Relaxed structures: LuNb on amorphous HfO2

The learned potential PET-MAD made the oxide and the electrode by melting and quenching. DFT then relaxed the atoms toward forces of 0.1 eV/Å.

A periodic stack of oxide and electrode (Hf42Lu26Nb25O84), relaxed in r2SCAN:
177
Lattice="10.5 0 0 0 10.5 0 0 0 24.8505" pbc="T T T"
Hf 8.237 5.626 0.075
O 4.074 3.631 0.323
Hf 6.228 3.019 0.621
O 4.145 8.716 0.639
O 8.227 3.659 0.748
O 3.698 6.062 0.701
Hf 5.312 10.376 0.697
Hf 5.606 7.061 0.784
O 9.534 8.484 0.835
O 6.78 8.929 0.899
O 2.039 0.582 1.215
O 9.718 5.602 1.395
O 1.782 8.483 1.388
Hf 0.099 10.155 1.429
O 4.75 1.69 1.503
O 1.932 3.051 1.604
Hf 10.373 3.686 1.584
O 7.345 6.524 1.806
Hf 0.622 6.928 2.088
O 10.274 1.716 2.177
Hf 3.422 4.534 2.208
O 5.605 4.35 2.261
Hf 8.018 8.383 2.504
O 8.694 10.292 2.465
O 1.401 5.147 2.556
O 7.066 2.205 2.721
O 4.858 7.431 2.69
O 5.159 10.074 2.693
Hf 3.365 8.852 2.884
Hf 1.803 1.487 3.155
O 0.781 10.084 3.342
O 9.71 7.662 3.415
O 9.242 3.706 3.507
Hf 7.166 4.224 3.529
Hf 5.179 1.451 3.596
O 3.433 2.872 3.585
Hf 8.758 1.411 3.705
O 3.214 0.219 3.889
O 1.784 7.607 3.882
O 3.841 5.522 4.031
O 6.935 8.496 4.136
Hf 5.472 6.97 4.626
O 0.61 2.093 4.655
O 6.81 0.788 4.783
O 5.863 3.346 4.776
O 7.117 5.772 4.787
O 3.909 8.385 4.973
Hf 0.121 8.753 4.977
O 9.25 10.415 5.114
Hf 0.027 3.958 5.319
Hf 3.953 3.885 5.473
O 4.239 1.694 5.668
O 1.93 4.638 5.735
Hf 2.597 6.643 5.715
Hf 7.297 9.595 5.911
O 1.469 9.99 6.014
Hf 3.597 10.291 6.013
O 8.87 8.205 6.246
O 4.52 5.772 6.285
O 9.409 5.226 6.385
O 0.867 7.417 6.42
O 6.25 7.754 6.394
Lu 10.397 1.048 6.644
Lu 6.207 2.031 6.681
Hf 7.87 6.478 6.809
O 5.46 10.164 6.827
Lu 8.928 3.548 8.001
Lu 1.568 8.958 8.044
Nb 5.093 4.817 8.212
Lu 5.174 8.286 8.184
Nb 0.002 6.114 8.341
Nb 8.993 8.978 8.448
Lu 2.007 3.524 8.46
Nb 7.794 0.783 9.151
Lu 4.069 0.838 9.473
Nb 10.438 0.64 9.761
Nb 6.298 3.121 9.803
Nb 7.936 5.917 9.783
Lu 2.699 6.606 9.792
Nb 7.22 8.604 10.285
Nb 10.257 7.72 10.411
Nb 5.441 6.013 10.623
Nb 1.682 2.081 11.059
Nb 3.76 3.652 11.136
Lu 8.936 3.04 11.171
Nb 0.741 4.901 11.18
Lu 1.684 9.413 11.656
Nb 8.919 10.028 11.746
Lu 4.829 8.728 11.863
Lu 6.23 1.313 12.207
Nb 6.515 4.571 12.531
Nb 8.088 7.034 12.471
Nb 3.174 6.026 12.666
Nb 0.14 1.184 12.924
Nb 0.485 6.745 13.014
Lu 3.226 1.023 13.45
Lu 1.543 3.67 13.939
Nb 4.532 3.529 13.998
Nb 7.13 9.148 14.037
Lu 9.122 4.467 14.118
Nb 5.534 6.48 14.129
Nb 9.994 9.118 14.246
Lu 3.012 8.588 14.647
Lu 8.331 1.406 14.73
Nb 8.115 6.941 15.191
Nb 3.386 5.576 15.335
Lu 0.972 0.848 15.885
Lu 5.345 0.56 16.065
Lu 0.549 6.868 16.094
Lu 6.457 4.235 16.285
Lu 5.128 7.339 17.053
Lu 9.026 9.509 17.288
Lu 2.929 3.426 17.436
Lu 9.67 3.769 17.564
O 7.12 8.448 17.805
O 7.385 4.545 18.222
Hf 8.06 6.58 18.217
Lu 2.859 9.753 18.165
O 5.087 10.44 18.224
O 2.996 1.482 18.603
O 9.739 7.802 18.69
O 6.016 6.572 19.008
O 1.447 3.897 19.056
O 9.555 2.413 19.174
Hf 0.831 6.205 19.262
O 8.599 10.251 19.318
Hf 4.986 1.627 19.415
Hf 0.933 1.677 19.377
O 4.223 3.631 19.356
O 9.463 5.364 19.479
Hf 6.121 8.99 19.492
Hf 5.939 4.737 19.895
O 2.711 6.036 20.042
O 6.684 2.81 20.2
Hf 8.255 1.434 20.383
O 2.704 9.831 20.358
O 6.36 0.339 20.487
O 0.863 7.802 20.639
Hf 9.663 8.991 20.596
O 7.685 8.159 20.655
Hf 2.705 4.103 20.855
O 1.973 2.157 21.043
O 10.35 0.561 21.073
Hf 2.928 7.828 21.052
O 4.972 8.161 21.052
O 4.411 1.476 21.427
Hf 9.081 4.848 21.4
O 0.722 4.912 21.436
O 7.168 5.568 21.444
O 4.601 4.791 21.527
O 9.166 2.972 21.776
Hf 2.817 0.438 22.036
Hf 6.497 7.551 22.254
O 8.106 0.896 22.436
O 9.342 8.86 22.574
Hf 6.047 1.123 22.692
O 2.647 6.3 22.777
O 2.642 8.974 22.841
Hf 10.086 1.599 23.006
O 2.664 3.759 23.118
O 6.388 9.494 23.1
O 9.468 5.476 23.272
O 1.524 1.139 23.414
O 5.832 3.023 23.402
Hf 1.027 5.072 23.426
Hf 4.478 4.873 23.532
O 4.929 6.997 23.576
O 4.141 0.729 23.87
O 7.553 7.324 23.991
Hf 8.261 9.441 24.082
O 0.273 3.304 24.371
Hf 2.761 7.652 24.384
O 9.653 0.43 24.574
O 6.777 1.027 24.743
O 6.224 5.139 24.712
Hf 2.747 2.053 24.814
O 1.123 6.506 24.832

A periodic stack of oxide and electrode (Hf42Lu26Nb25O84), relaxed in r2SCAN:
177
Lattice="10.5 0 0 0 10.5 0 0 0 25.7245" pbc="T T T"
Hf 0.921 3.745 0.028
O 4.378 9.625 0.053
O 8.278 0.594 0.188
O 0.015 1.665 0.19
O 0.243 9.143 0.297
Hf 6.953 3.614 0.409
O 7.362 5.509 0.514
O 6.916 9.009 0.546
Hf 1.389 0.21 0.552
Hf 3.932 5.565 0.587
O 2.643 7.394 0.654
O 9.033 7.429 0.74
O 5.697 1.613 1.017
Hf 3.932 2.71 1.24
Hf 0.567 7.251 1.193
O 5.16 7.026 1.522
O 2.453 4.14 1.589
Hf 7.211 7.308 1.654
O 0.039 3.491 1.857
Hf 9.381 1.769 2.014
O 5.065 4.368 2.022
Hf 4.177 8.755 1.962
O 2.398 9.734 2.036
O 7.654 2.87 2.093
O 0.532 0.676 2.451
O 0.735 6.018 2.774
O 5.117 10.201 2.916
O 10.491 8.373 2.96
Hf 6.315 1.472 3.061
O 8.145 0.499 3.153
O 4.216 2.252 3.209
O 7.234 8.324 3.356
Hf 1.022 4.05 3.538
O 8.12 5.893 3.529
Hf 1.165 9.785 3.742
O 3.726 8.181 3.863
O 9.642 2.675 3.972
Hf 4.662 4.096 4.109
O 6.529 3.2 4.349
O 2.785 4.956 4.387
Hf 10.263 6.913 4.424
O 5.171 6.028 4.592
O 1.545 2.448 4.738
Hf 8.328 4.125 4.678
O 6.298 0.636 4.88
Hf 8.029 9.829 4.896
O 10.318 4.957 4.953
Hf 6.966 6.917 4.975
Hf 4.643 9.764 4.972
O 2.623 10.379 5.067
O 10.162 10.423 5.082
O 1.39 7.779 5.236
Hf 3.326 6.73 5.35
O 8.838 7.952 5.387
O 6.293 8.72 5.611
Hf 10.331 1.794 5.851
Hf 2.943 1.706 6.038
O 4.446 3.147 5.955
O 7.584 5.38 6.125
O 8.505 2.842 6.309
O 3.876 8.396 6.502
O 4.739 0.464 6.772
Hf 6.416 1.882 6.764
O 7.71 0.082 6.879
Lu 1.898 9.216 7.051
Lu 6.003 9.186 7.744
O 9.932 1.46 7.857
Lu 3.911 4.027 7.973
Lu 6.803 5.671 8.177
Lu 8.872 3.24 8.504
Nb 3.845 7.106 8.522
Lu 1.353 1.572 8.742
Nb 9.925 7.46 8.814
Nb 4.195 0.972 8.857
Lu 8.845 10.43 8.999
Nb 6.13 2.639 9.54
Lu 1.675 5.518 9.947
Nb 1.558 8.913 9.91
Nb 9.255 5.675 10.221
Nb 4.316 9.055 10.198
Nb 4.78 5.423 10.623
Lu 7.183 7.784 10.62
Nb 2.924 2.719 10.892
Nb 6.042 0.229 11.107
Nb 7.173 4.715 11.344
Nb 10.394 7.889 11.554
Nb 7.988 1.823 11.666
Lu 0.357 0.73 11.779
Lu 3.073 7.492 12.413
Lu 5.256 2.844 12.512
Lu 10.171 3.897 12.453
Lu 3.369 0.103 12.733
Nb 2.727 4.433 12.823
Nb 8.389 9.769 12.922
Nb 5.969 8.8 13.165
Nb 5.486 5.882 13.517
Lu 8.473 6.77 13.708
Nb 0.925 6.296 14.043
Nb 0.091 9.043 14.119
Nb 7.349 4.056 14.335
Nb 5.861 0.681 14.489
Lu 8.823 1.571 14.612
Lu 2.097 2.164 14.806
Nb 4.537 8.314 15.1
Nb 3.192 5.571 15.188
Nb 4.88 3.275 15.303
Nb 2.202 9.122 15.391
Lu 7.536 9.308 16.08
Lu 10.088 4.175 16.195
Lu 6.198 5.874 16.502
Lu 10.438 7.236 16.801
Lu 0.247 0.389 16.927
Lu 6.965 2.464 17.21
Lu 4.226 0.348 17.262
Lu 3.296 3.663 17.935
Lu 3.281 7.503 17.986
O 9.031 7.98 18.445
O 5.985 1.11 18.501
O 1.253 7.261 18.675
O 3.338 1.722 18.854
O 0.376 0.094 19.034
O 2.984 5.411 19.238
Hf 8.516 6.084 19.28
O 4.944 3.638 19.515
Hf 0.947 5.364 19.635
Hf 0.076 8.613 19.672
Hf 5.021 5.58 19.896
O 4.312 7.643 19.932
O 1.231 3.003 19.99
Hf 1.862 0.987 20.073
Hf 5.062 1.659 20.136
O 9.393 4.258 20.39
O 10.104 6.76 20.48
O 6.979 5.418 20.581
O 5.875 10.297 20.916
Hf 3.987 9.225 20.99
O 1.79 9.221 21.076
O 9.526 9.342 21.346
O 3.517 0.884 21.494
O 6.23 2.656 21.644
O 1.379 4.987 21.727
O 6.951 7.809 21.65
Hf 0.233 3.255 21.791
Hf 7.865 4.053 21.776
Hf 7.519 9.595 21.773
O 1.09 1.316 21.955
O 4.484 5.754 21.959
O 8.932 2.31 22.339
O 3.421 3.349 22.915
O 9.295 4.901 22.945
O 4.64 8.593 22.927
Hf 0.508 9.027 22.865
Hf 2.767 5.488 23.012
Hf 5.973 6.792 23.082
O 2.024 7.447 23.277
Hf 2.589 1.543 23.376
Hf 5.355 3.039 23.417
O 6.659 4.792 23.382
O 7.282 9.998 23.695
O 0.771 2.879 23.83
O 9.843 7.749 23.852
O 9.883 10.4 23.856
O 4.647 1.2 23.984
O 2.072 10.06 24.15
Hf 9.102 1.762 24.327
O 7.446 7.291 24.323
O 6.979 2.209 24.488
O 4.426 6.559 24.517
Hf 3.393 8.376 24.47
Hf 8.873 5.824 24.657
O 2.484 4.876 24.897
Hf 8.733 9.04 25.115
Hf 6.112 0.251 25.252
O 8.931 3.639 25.31
O 4.948 3.83 25.373
O 2.555 1.886 25.661
O 0.165 5.659 25.679

A periodic stack of oxide and electrode (Hf42Lu26Nb25O84), relaxed in r2SCAN:
177
Lattice="10.5 0 0 0 10.5 0 0 0 25.7997" pbc="T T T"
Hf 3.1 9.089 -0.002
Hf 5.502 1.691 0.052
Hf 5.545 6.604 0.186
Hf 8.678 8.946 0.176
O 1.867 0.218 0.547
O 6.87 8.378 0.808
O 1.314 5.125 0.864
O 4.362 0.203 0.971
O 9.756 7.383 0.958
O 1.75 7.938 1.031
O 6.919 0.686 1.139
O 5.099 3.167 1.227
O 6.988 5.532 1.327
O 3.922 5.631 1.315
O 4.396 8.119 1.401
O 9.424 4.575 1.526
O 10.328 1.997 1.597
O 2.507 2.903 1.559
O 9.503 9.785 1.759
Hf 5.787 9.61 2.183
Hf 0.662 3.79 2.333
Hf 8.491 1.228 2.413
Hf 2.682 0.819 2.501
Hf 4.08 3.808 2.746
Hf 0.201 8.148 2.69
O 7.593 2.966 2.759
Hf 3.794 6.99 3.003
O 1.461 9.82 3.107
Hf 8.164 4.86 3.158
O 9.492 6.561 3.508
O 1.824 7.052 3.544
O 4.103 10.224 3.499
O 7.251 10.309 3.45
O 2.195 4.391 3.684
O 4.919 5.388 3.677
O 5.398 8.176 3.734
O 3.982 2.264 3.877
O 1.559 1.692 3.965
O 9.817 3.824 3.978
O 9.475 1.055 4.165
O 9.932 8.886 4.537
O 7.357 5.796 4.862
Hf 0.788 10.482 4.995
O 3.707 7.14 5.229
Hf 1.907 5.786 5.262
Hf 4.362 9.23 5.251
Hf 8.035 10.371 5.305
Hf 8.973 7.074 5.433
Hf 2.617 2.707 5.47
Hf 9.786 2.566 5.733
Hf 5.347 5.625 5.711
O 7.714 1.812 5.904
O 2.438 9.602 5.928
O 0.935 3.979 6.027
O 3.508 4.57 5.983
O 7.841 8.525 6.11
O 5.941 10.251 6.084
O 0.408 6.801 6.185
O 9.768 0.261 6.441
O 3.995 1.724 6.586
O 6.037 3.981 6.628
Hf 6.018 1.968 6.991
O 5.905 6.775 7.288
Lu 1.834 7.933 7.672
Lu 10.43 5.046 7.757
Lu 6.62 8.782 7.892
Nb 2.965 4.953 8.082
Lu 7.183 5.102 8.19
Lu 3.219 0.656 8.295
Lu 9.992 0.174 8.509
Nb 4.393 6.756 8.935
Nb 8.268 2.57 9.431
Nb 9.347 7.34 9.526
Nb 6.029 0.889 9.972
Lu 1.141 2.768 10.075
Nb 1.264 5.948 10.114
Lu 4.707 3.794 10.192
Nb 4.633 9.072 10.185
Nb 8.17 9.34 10.623
Lu 1.168 9.199 10.786
Nb 9.35 4.505 10.939
Lu 6.716 6.528 11.315
Nb 9.235 1.142 11.408
Lu 3.37 0.971 11.815
Lu 3.388 7.026 12.118
Nb 9.725 7.116 12.118
Lu 7.105 2.88 12.601
Lu 6.21 9.903 12.735
Lu 1.23 4.768 12.752
Nb 10.161 2.43 13.421
Nb 10.345 10.024 13.395
Lu 4.075 3.742 13.571
Nb 8.811 5.304 13.937
Nb 5.547 6.878 14.161
Lu 2.819 9.341 14.453
Nb 0.431 7.269 14.626
Nb 8.126 0.702 14.86
Lu 8.151 8.177 14.867
Nb 1.793 2.041 15.035
Nb 3.275 6.186 15.135
Nb 6.442 4.288 15.218
Nb 5.394 1.529 15.302
Nb 9.081 3.089 15.632
Nb 0.998 4.749 15.615
Nb 5.596 9.438 15.605
Nb 0.07 10.413 15.965
Lu 3.803 3.71 16.961
Lu 5.589 6.706 17.194
Lu 9.014 5.74 17.256
Lu 3.42 0.14 17.439
Lu 1.957 7.199 17.611
Lu 7.634 9.92 17.848
Lu 6.925 2.755 17.861
Lu 0.637 2.768 18.006
O 1.793 1.041 18.713
O 0.166 7.814 18.838
O 2.806 8.894 18.996
O 2.588 3.569 19.141
Hf 0.827 9.723 19.11
O 6.97 0.961 19.151
O 9.07 5.497 19.548
O 4.288 0.477 19.595
O 5.118 6.817 19.695
O 6.938 8.645 19.653
O 2.098 6.118 19.837
Hf 3.812 5.114 19.896
Hf 4.701 9.034 19.92
O 7.076 3.388 19.973
Hf 7.156 6.645 19.961
O 10.072 2.592 20.055
Hf 2.923 1.92 20.229
O 9.659 10.209 20.243
Hf 0.265 6.616 20.445
Hf 5.881 1.792 20.693
Hf 8.743 3.942 20.834
O 1.675 0.185 21.097
O 8.79 7.544 21.189
Hf 7.996 9.451 21.275
O 6.06 10.227 21.445
Hf 10.415 1.227 21.553
O 4.59 4.709 21.726
O 0.879 8.029 21.659
O 3.902 8.778 21.847
O 4.097 1.661 21.941
O 7.356 5.368 21.909
O 10.129 5.311 22.012
O 1.543 2.723 22.076
O 8.697 0.437 22.436
O 6.647 2.679 22.497
O 9.351 2.839 22.517
Hf 2.042 9.215 22.61
O 7.183 8.414 22.998
Hf 8.528 6.76 23.143
Hf 5.863 4.466 23.152
Hf 5.381 9.466 23.291
Hf 2.795 1.69 23.426
O 0.952 0.499 23.535
Hf 0.327 4.013 23.556
Hf 8.022 1.744 23.847
O 3.502 10.308 23.985
O 6.296 0.536 24.226
O 1.801 5.303 24.213
O 9.601 7.999 24.331
O 1.917 8.176 24.353
O 9.631 5.45 24.538
O 7.089 5.948 24.478
O 4.076 2.673 24.61
O 4.658 5.226 24.713
O 4.807 8.146 24.732
O 1.542 2.784 24.788
O 9.498 2.91 24.927
O 6.92 3.152 25.016
O 9.054 0.341 25.119
Hf 0.73 6.81 25.43
Hf 0.309 1.246 25.568
Hf 2.989 4.306 25.619
Hf 8.208 4.578 25.774
